Relaxed crystal structures

Fe2CoNi (Pm-3m), relaxed in r2SCAN:
{"group": "Pm-3m", "cell": {"a": 5.677}, "sites": [["Ni", "1a", 0, 0, 0], ["Ni", "3d", 0.5, 0, 0], ["Co", "3c", 0, 0.5, 0.5], ["Co", "1b", 0.5, 0.5, 0.5], ["Fe", "8g", 0.2507, 0.2507, 0.2507]]}

FeCo2Ni (Pm-3m), relaxed in r2SCAN:
{"group": "Pm-3m", "cell": {"a": 5.624}, "sites": [["Ni", "1a", 0, 0, 0], ["Ni", "3d", 0.5, 0, 0], ["Fe", "3c", 0, 0.5, 0.5], ["Fe", "1b", 0.5, 0.5, 0.5], ["Co", "8g", 0.2503, 0.2503, 0.2503]]}

Fe9Co3Ni4 (Pm-3m), relaxed in r2SCAN:
{"group": "Pm-3m", "cell": {"a": 5.686}, "sites": [["Ni", "1a", 0, 0, 0], ["Ni", "3d", 0.5, 0, 0], ["Co", "3c", 0, 0.5, 0.5], ["Fe", "1b", 0.5, 0.5, 0.5], ["Fe", "8g", 0.2505, 0.2505, 0.2505]]}

Fe2NiRh (Pm-3m), relaxed in r2SCAN:
{"group": "Pm-3m", "cell": {"a": 5.845}, "sites": [["Ni", "1a", 0, 0, 0], ["Ni", "3d", 0.5, 0, 0], ["Rh", "3c", 0, 0.5, 0.5], ["Rh", "1b", 0.5, 0.5, 0.5], ["Fe", "8g", 0.2423, 0.2423, 0.2423]]}

Mn2CoNi (Pm-3m), relaxed in r2SCAN:
{"group": "Pm-3m", "cell": {"a": 5.764}, "sites": [["Ni", "1a", 0, 0, 0], ["Ni", "3d", 0.5, 0, 0], ["Co", "3c", 0, 0.5, 0.5], ["Co", "1b", 0.5, 0.5, 0.5], ["Mn", "8g", 0.2532, 0.2532, 0.2532]]}
